Relaxed structures from a DFT study of MoO2Cl2 adsorbed on Si(110), with one H on each top Si atom

They can include metastable forms and reference structures, such as a clean host or a free molecule. Learned potentials proposed many of the starting structures, and made any amorphous part.

A slab (Cl2H24MoO2Si60), relaxed in r2SCAN+rVV10 with the first 24 atoms held:
89
Lattice="11.531 0 0 0 10.8715 0 0 0 31" pbc="T T F"
H 0 0.874 5
H 3.844 0.874 5
H 7.687 0.874 5
H 1.922 3.203 5
H 5.766 3.203 5
H 9.609 3.203 5
H 0 6.309 5
H 3.844 6.309 5
H 7.687 6.309 5
H 1.922 8.639 5
H 5.766 8.639 5
H 9.609 8.639 5
Si 0 0 6.214
Si 3.844 0 6.214
Si 7.687 0 6.214
Si 1.922 4.077 6.214
Si 5.766 4.077 6.214
Si 9.609 4.077 6.214
Si 0 5.436 6.214
Si 3.844 5.436 6.214
Si 7.687 5.436 6.214
Si 1.922 9.513 6.214
Si 5.766 9.513 6.214
Si 9.609 9.513 6.214
Si 0 1.359 8.131
Si 3.844 1.36 8.128
Si 7.687 1.361 8.126
Si 1.922 2.718 8.129
Si 5.765 2.718 8.128
Si 9.61 2.718 8.13
Si 0 6.795 8.128
Si 3.843 6.795 8.129
Si 7.688 6.794 8.129
Si 1.921 8.154 8.128
Si 5.765 8.153 8.13
Si 9.61 8.153 8.127
Si 3.844 0.001 10.047
Si 7.688 0.002 10.043
Si 5.764 4.077 10.047
Si 0 5.436 10.046
Si 3.842 5.435 10.049
Si 7.688 5.433 10.047
Si 1.922 9.515 10.045
Si 5.765 9.514 10.048
Si 9.61 9.515 10.042
Si 0 0.002 10.053
Si 1.92 4.074 10.051
Si 9.611 4.075 10.053
Si 11.529 1.348 11.986
Si 3.843 1.357 11.969
Si 7.689 1.363 11.959
Si 1.919 2.713 11.972
Si 5.764 2.718 11.966
Si 9.613 2.721 11.979
Si 0.002 6.798 11.961
Si 3.843 6.796 11.967
Si 7.686 6.796 11.963
Si 1.923 8.158 11.964
Si 5.765 8.156 11.968
Si 9.608 8.153 11.957
Si 7.681 -0.001 13.87
Si 1.922 4.087 13.878
Si 5.766 4.085 13.876
Si 9.611 4.098 13.889
Si 0.006 5.437 13.875
Si 3.844 5.428 13.878
Si 7.683 5.433 13.875
Si 1.929 9.508 13.886
Si 5.765 9.523 13.88
Si 9.6 9.523 13.865
Si 0.004 10.848 13.904
Si 3.842 10.863 13.88
H 3.843 0.866 15.092
H 7.682 0.895 15.066
H 11.521 0.856 15.112
H 1.917 3.218 15.095
H 5.768 3.214 15.091
H 9.612 3.229 15.106
H 0.025 6.325 15.077
H 3.846 6.3 15.092
H 7.665 6.317 15.081
H 1.959 8.614 15.079
H 9.564 8.609 15.054
H 5.774 8.651 15.096
O 0.045 9.202 16.978
Cl 9.635 6.641 17.471
Cl 8.572 10.246 17.615
Mo 10.244 8.765 17.902
O 10.735 8.844 19.5

A slab (Cl2H24MoO2Si60), relaxed in r2SCAN+rVV10 with the first 24 atoms held:
89
Lattice="11.531 0 0 0 10.8715 0 0 0 31" pbc="T T F"
H 0 0.874 5
H 3.844 0.874 5
H 7.687 0.874 5
H 1.922 3.203 5
H 5.766 3.203 5
H 9.609 3.203 5
H 0 6.309 5
H 3.844 6.309 5
H 7.687 6.309 5
H 1.922 8.639 5
H 5.766 8.639 5
H 9.609 8.639 5
Si 0 0 6.214
Si 3.844 0 6.214
Si 7.687 0 6.214
Si 1.922 4.077 6.214
Si 5.766 4.077 6.214
Si 9.609 4.077 6.214
Si 0 5.436 6.214
Si 3.844 5.436 6.214
Si 7.687 5.436 6.214
Si 1.922 9.513 6.214
Si 5.766 9.513 6.214
Si 9.609 9.513 6.214
Si 0 1.359 8.129
Si 3.844 1.36 8.127
Si 7.688 1.36 8.128
Si 1.921 2.718 8.129
Si 5.766 2.718 8.128
Si 9.61 2.718 8.129
Si 0 6.795 8.129
Si 3.843 6.795 8.129
Si 7.688 6.795 8.129
Si 1.922 8.154 8.128
Si 5.766 8.153 8.129
Si 9.609 8.154 8.128
Si 3.844 0 10.045
Si 7.687 0 10.045
Si 1.92 4.077 10.049
Si 5.766 4.079 10.046
Si 9.611 4.077 10.049
Si 3.842 5.435 10.048
Si 7.689 5.435 10.048
Si 1.922 9.512 10.048
Si 5.766 9.512 10.048
Si 9.609 9.512 10.047
Si 0 10.87 10.047
Si 0 5.439 10.05
Si 0 1.355 11.969
Si 3.845 1.361 11.962
Si 7.686 1.361 11.962
Si 1.921 2.717 11.97
Si 5.766 2.721 11.965
Si 9.611 2.717 11.97
Si 0 6.797 11.972
Si 3.843 6.793 11.969
Si 7.688 6.793 11.968
Si 1.924 8.156 11.969
Si 5.766 8.151 11.967
Si 9.607 8.156 11.969
Si 1.92 4.084 13.881
Si 5.766 4.084 13.878
Si 9.611 4.085 13.881
Si 0 5.431 13.884
Si 3.843 5.426 13.88
Si 7.688 5.426 13.88
Si 1.934 9.518 13.885
Si 5.766 9.521 13.874
Si 9.597 9.518 13.884
Si 0 10.844 13.873
Si 3.849 10.869 13.872
Si 7.682 10.869 13.872
H 0 0.869 15.076
H 3.863 0.878 15.079
H 7.671 0.877 15.079
H 1.919 3.207 15.093
H 5.766 3.208 15.09
H 9.612 3.208 15.093
H 0 6.307 15.096
H 3.844 6.3 15.093
H 7.687 6.3 15.093
H 1.951 8.637 15.091
H 9.579 8.638 15.09
H 5.766 8.652 15.091
O 11.514 9.314 16.974
Cl 1.897 0.987 17.535
Cl 9.656 1.03 17.541
Mo 11.53 10.709 17.909
O 11.527 10.208 19.506

A slab (Cl2H24MoO2Si60), relaxed in r2SCAN+rVV10 with the first 24 atoms held:
89
Lattice="11.531 0 0 0 10.8715 0 0 0 31" pbc="T T F"
H 0 0.874 5
H 3.844 0.874 5
H 7.687 0.874 5
H 1.922 3.203 5
H 5.766 3.203 5
H 9.609 3.203 5
H 0 6.309 5
H 3.844 6.309 5
H 7.687 6.309 5
H 1.922 8.639 5
H 5.766 8.639 5
H 9.609 8.639 5
Si 0 0 6.214
Si 3.844 0 6.214
Si 7.687 0 6.214
Si 1.922 4.077 6.214
Si 5.766 4.077 6.214
Si 9.609 4.077 6.214
Si 0 5.436 6.214
Si 3.844 5.436 6.214
Si 7.687 5.436 6.214
Si 1.922 9.513 6.214
Si 5.766 9.513 6.214
Si 9.609 9.513 6.214
Si 0 1.359 8.129
Si 3.845 1.36 8.126
Si 7.688 1.359 8.128
Si 1.923 2.718 8.129
Si 5.766 2.718 8.129
Si 9.609 2.718 8.129
Si 0 6.795 8.128
Si 3.845 6.795 8.13
Si 7.688 6.794 8.13
Si 1.922 8.152 8.127
Si 5.766 8.153 8.13
Si 9.61 8.153 8.129
Si 1.924 4.079 10.048
Si 5.766 4.077 10.049
Si 9.61 4.078 10.048
Si 0.001 5.436 10.047
Si 1.923 9.511 10.046
Si 9.61 9.511 10.049
Si 0.001 10.87 10.048
Si 3.845 10.868 10.04
Si 7.689 10.87 10.044
Si 3.846 5.438 10.051
Si 7.687 5.437 10.051
Si 5.767 9.511 10.051
Si 0.001 1.358 11.968
Si 3.845 1.356 11.956
Si 7.69 1.355 11.963
Si 1.923 2.716 11.965
Si 5.767 2.714 11.967
Si 9.61 2.716 11.966
Si 0.002 6.794 11.967
Si 3.847 6.797 11.973
Si 7.686 6.795 11.973
Si 1.923 8.154 11.966
Si 5.767 8.161 11.979
Si 9.61 8.152 11.97
Si 7.696 0.001 13.881
Si 1.923 4.082 13.876
Si 5.764 4.077 13.882
Si 9.611 4.082 13.878
Si 0.002 5.425 13.877
Si 3.845 5.425 13.883
Si 7.686 5.421 13.881
Si 1.919 9.514 13.881
Si 5.774 9.53 13.897
Si 9.611 9.522 13.879
Si 0.003 10.863 13.879
Si 3.841 10.855 13.861
H 3.827 0.901 15.043
H 0.007 0.865 15.094
H 7.721 0.895 15.076
H 1.92 3.204 15.088
H 5.761 3.2 15.095
H 9.614 3.209 15.092
H 0.003 6.296 15.092
H 3.844 6.295 15.099
H 7.685 6.293 15.096
H 1.915 8.63 15.084
H 5.766 8.648 15.103
H 9.611 8.649 15.093
O 5.891 0.196 17.018
O 3.529 9.769 17.151
Cl 3.357 2.091 17.769
Mo 4.439 0.119 17.855
Cl 4.859 10.45 19.996

A slab (Cl2H24MoO2Si60), relaxed in r2SCAN+rVV10 with the first 24 atoms held:
89
Lattice="11.531 0 0 0 10.8715 0 0 0 31" pbc="T T F"
H 0 0.874 5
H 3.844 0.874 5
H 7.687 0.874 5
H 1.922 3.203 5
H 5.766 3.203 5
H 9.609 3.203 5
H 0 6.309 5
H 3.844 6.309 5
H 7.687 6.309 5
H 1.922 8.639 5
H 5.766 8.639 5
H 9.609 8.639 5
Si 0 0 6.214
Si 3.844 0 6.214
Si 7.687 0 6.214
Si 1.922 4.077 6.214
Si 5.766 4.077 6.214
Si 9.609 4.077 6.214
Si 0 5.436 6.214
Si 3.844 5.436 6.214
Si 7.687 5.436 6.214
Si 1.922 9.513 6.214
Si 5.766 9.513 6.214
Si 9.609 9.513 6.214
Si 0 1.36 8.129
Si 3.844 1.362 8.124
Si 7.687 1.359 8.129
Si 1.921 2.72 8.13
Si 5.767 2.719 8.128
Si 9.609 2.719 8.13
Si -0.001 6.795 8.128
Si 3.844 6.794 8.131
Si 7.688 6.795 8.128
Si 1.922 8.152 8.126
Si 5.766 8.153 8.129
Si 9.609 8.154 8.128
Si 0.001 0.001 10.047
Si 7.688 0 10.048
Si 5.767 4.078 10.046
Si -0.001 5.437 10.048
Si 7.688 5.439 10.049
Si 1.921 9.511 10.043
Si 5.766 9.512 10.049
Si 9.61 9.514 10.047
Si 3.844 10.867 10.037
Si 1.921 4.078 10.052
Si 9.609 4.077 10.05
Si 3.844 5.436 10.053
Si 3.843 1.37 11.944
Si 0 1.355 11.969
Si 7.688 1.358 11.967
Si 1.916 2.722 11.974
Si 5.771 2.722 11.965
Si 9.611 2.719 11.972
Si 3.845 6.783 11.983
Si 7.69 6.799 11.969
Si 11.528 6.795 11.968
Si 1.926 8.147 11.958
Si 5.761 8.153 11.971
Si 9.61 8.16 11.968
Si 3.836 10.846 13.833
Si 7.692 0.002 13.886
Si 1.917 4.083 13.892
Si 5.777 4.083 13.879
Si 9.611 4.09 13.881
Si 0.002 5.433 13.88
Si 3.847 5.414 13.901
Si 7.691 5.433 13.877
Si 1.904 9.503 13.878
Si 5.775 9.52 13.89
Si 9.608 9.521 13.884
Si 11.527 10.868 13.886
H -0.001 0.878 15.09
H 7.701 0.881 15.093
H 1.886 3.207 15.101
H 5.817 3.196 15.077
H 9.61 3.217 15.095
H 3.851 6.295 15.108
H 7.688 6.308 15.088
H 11.529 6.311 15.09
H 1.935 8.623 15.084
H 9.606 8.645 15.094
H 5.745 8.655 15.109
O 3.754 0.958 15.183
H 5.526 0.613 16.551
Mo 4.002 1.182 17.014
O 4.099 2.835 17.185
Cl 2.006 0.154 17.513
Cl 4.963 0.44 18.951

A slab (Cl2H24MoO2Si60), relaxed in r2SCAN+rVV10 with the first 24 atoms held:
89
Lattice="11.531 0 0 0 10.8715 0 0 0 31" pbc="T T F"
H 0 0.874 5
H 3.844 0.874 5
H 7.687 0.874 5
H 1.922 3.203 5
H 5.766 3.203 5
H 9.609 3.203 5
H 0 6.309 5
H 3.844 6.309 5
H 7.687 6.309 5
H 1.922 8.639 5
H 5.766 8.639 5
H 9.609 8.639 5
Si 0 0 6.214
Si 3.844 0 6.214
Si 7.687 0 6.214
Si 1.922 4.077 6.214
Si 5.766 4.077 6.214
Si 9.609 4.077 6.214
Si 0 5.436 6.214
Si 3.844 5.436 6.214
Si 7.687 5.436 6.214
Si 1.922 9.513 6.214
Si 5.766 9.513 6.214
Si 9.609 9.513 6.214
Si 0 1.358 8.129
Si 3.844 1.359 8.13
Si 7.687 1.359 8.126
Si 1.921 2.717 8.129
Si 5.766 2.718 8.129
Si 9.61 2.716 8.13
Si 0 6.796 8.126
Si 3.844 6.795 8.128
Si 7.688 6.796 8.128
Si 1.922 8.154 8.128
Si 5.765 8.153 8.128
Si 9.609 8.155 8.131
Si 0 0 10.048
Si 1.921 4.077 10.047
Si 5.766 4.077 10.049
Si 9.609 4.082 10.047
Si -0.001 5.439 10.045
Si 3.843 5.433 10.045
Si 7.688 5.438 10.047
Si 1.922 9.512 10.048
Si 5.766 9.509 10.049
Si 3.845 10.87 10.049
Si 7.687 10.87 10.042
Si 9.609 9.513 10.053
Si 0.004 1.357 11.969
Si 3.843 1.356 11.969
Si 7.682 1.357 11.959
Si 1.923 2.718 11.967
Si 5.764 2.719 11.968
Si 9.607 2.712 11.965
Si 3.844 6.785 11.967
Si 7.695 6.795 11.968
Si 11.526 6.801 11.96
Si 1.927 8.148 11.964
Si 5.764 8.145 11.967
Si 9.608 8.17 11.988
Si 1.923 4.079 13.881
Si 5.763 4.079 13.884
Si 9.611 4.098 13.876
Si 0.014 5.44 13.874
Si 3.843 5.424 13.883
Si 7.675 5.435 13.89
Si 1.926 9.509 13.875
Si 5.762 9.512 13.874
Si 9.606 9.543 13.909
Si 0.015 10.862 13.88
Si 3.843 10.857 13.878
Si 7.67 10.87 13.87
H 0.077 0.876 15.08
H 3.842 0.856 15.092
H 7.611 0.903 15.053
H 1.916 3.205 15.092
H 5.765 3.205 15.098
H 0.021 6.324 15.077
H 3.843 6.301 15.093
H 7.662 6.328 15.085
H 1.924 8.636 15.088
H 5.768 8.643 15.089
H 9.602 8.659 15.114
O 9.648 3.084 15.211
Mo 10.075 2.854 17.017
Cl 9.385 0.705 17.304
Cl 9.599 5.084 17.375
O 0.149 2.822 17.453
H 9.125 2.921 18.409
